Relaxed surfaces of Ti5C4O (I4/m)

Miller indices refer to the conventional cell with roughly a = 6.8 Å, c = 4.3 Å. A slab's termination, or an adsorbate's site, needn't be the most stable one. Unless it was free, the lattice is the bulk crystal's, which may come from another functional.

A (001) slab (20 C, 5 O and 25 Ti atoms), relaxed in r2SCAN:
50
Lattice="6.837 0 0 0 6.837 0 0 0 23.2973" pbc="T T F"
C 2.747 1.372 7.323
C 5.465 2.747 7.323
C 1.372 4.09 7.323
C 4.09 5.465 7.323
O 0 0 7.398
Ti 4.746 0.713 7.45
Ti 0.713 2.09 7.45
Ti 6.124 4.746 7.45
Ti 2.09 6.124 7.45
Ti 3.418 3.418 7.469
Ti 0 0 9.538
C 4.794 0.69 9.474
Ti 2.704 1.316 9.536
C 0.69 2.043 9.474
Ti 5.521 2.704 9.536
O 3.418 3.418 9.479
Ti 1.316 4.133 9.536
C 6.147 4.794 9.474
Ti 4.133 5.521 9.536
C 2.043 6.147 9.474
O 0 0 11.649
Ti 4.735 0.719 11.649
C 2.732 1.377 11.649
Ti 0.719 2.102 11.649
C 5.46 2.732 11.649
Ti 3.418 3.418 11.649
C 1.377 4.105 11.649
Ti 6.118 4.735 11.649
C 4.105 5.46 11.649
Ti 2.102 6.118 11.649
Ti 0 0 13.76
C 4.794 0.69 13.823
Ti 2.704 1.316 13.762
C 0.69 2.043 13.823
Ti 5.521 2.704 13.762
O 3.418 3.418 13.818
Ti 1.316 4.133 13.762
C 6.147 4.794 13.823
Ti 4.133 5.521 13.762
C 2.043 6.147 13.823
Ti 4.746 0.713 15.848
Ti 0.713 2.09 15.848
Ti 3.418 3.418 15.828
Ti 6.124 4.746 15.848
Ti 2.09 6.124 15.848
O 0 0 15.899
C 2.747 1.372 15.974
C 5.465 2.747 15.974
C 1.372 4.09 15.974
C 4.09 5.465 15.974

A (310) slab (20 C, 5 O and 25 Ti atoms), relaxed in r2SCAN:
50
Lattice="4.2986 0 0 2.1493 10.8102 0 0 0 23.4774" pbc="T T F"
C 2.149 0.011 7.431
C 4.299 2.18 7.388
C 4.299 6.454 7.411
C 2.149 8.647 7.381
Ti 2.149 2.106 7.541
O 2.149 4.333 7.456
Ti 4.299 4.326 7.548
Ti 2.149 6.548 7.52
Ti 4.299 8.67 7.518
Ti 2.149 10.798 7.522
O 0 0.001 9.536
C 4.299 4.326 9.546
C 2.149 2.139 9.562
Ti 4.299 2.217 9.614
Ti 2.149 4.347 9.649
C 2.149 6.494 9.568
Ti 4.299 6.493 9.575
Ti 2.149 8.594 9.627
C 4.299 8.669 9.565
Ti 4.299 10.8 9.619
Ti 2.149 2.14 11.693
C 4.299 2.163 11.743
Ti 4.299 4.254 11.746
C 2.149 4.354 11.744
Ti 2.149 6.486 11.739
O 4.299 6.486 11.739
C 2.149 8.618 11.734
Ti 4.299 8.718 11.731
C 4.299 10.809 11.734
Ti 4.299 0.022 11.784
Ti 2.149 8.626 13.829
C 4.299 0.024 13.916
O 2.149 2.161 13.941
Ti 4.299 2.172 13.859
C 4.299 4.303 13.912
Ti 2.149 4.378 13.85
C 2.149 6.478 13.91
Ti 4.299 6.479 13.903
C 4.299 8.646 13.932
Ti 4.299 10.756 13.864
Ti 4.299 0.056 15.936
Ti 4.299 8.646 15.929
Ti 2.149 2.175 15.955
C 4.299 2.151 16.047
Ti 4.299 4.302 15.959
Ti 2.149 6.425 15.957
O 2.149 8.639 16.022
C 2.149 4.326 16.096
C 4.299 6.518 16.066
C 4.299 10.792 16.089
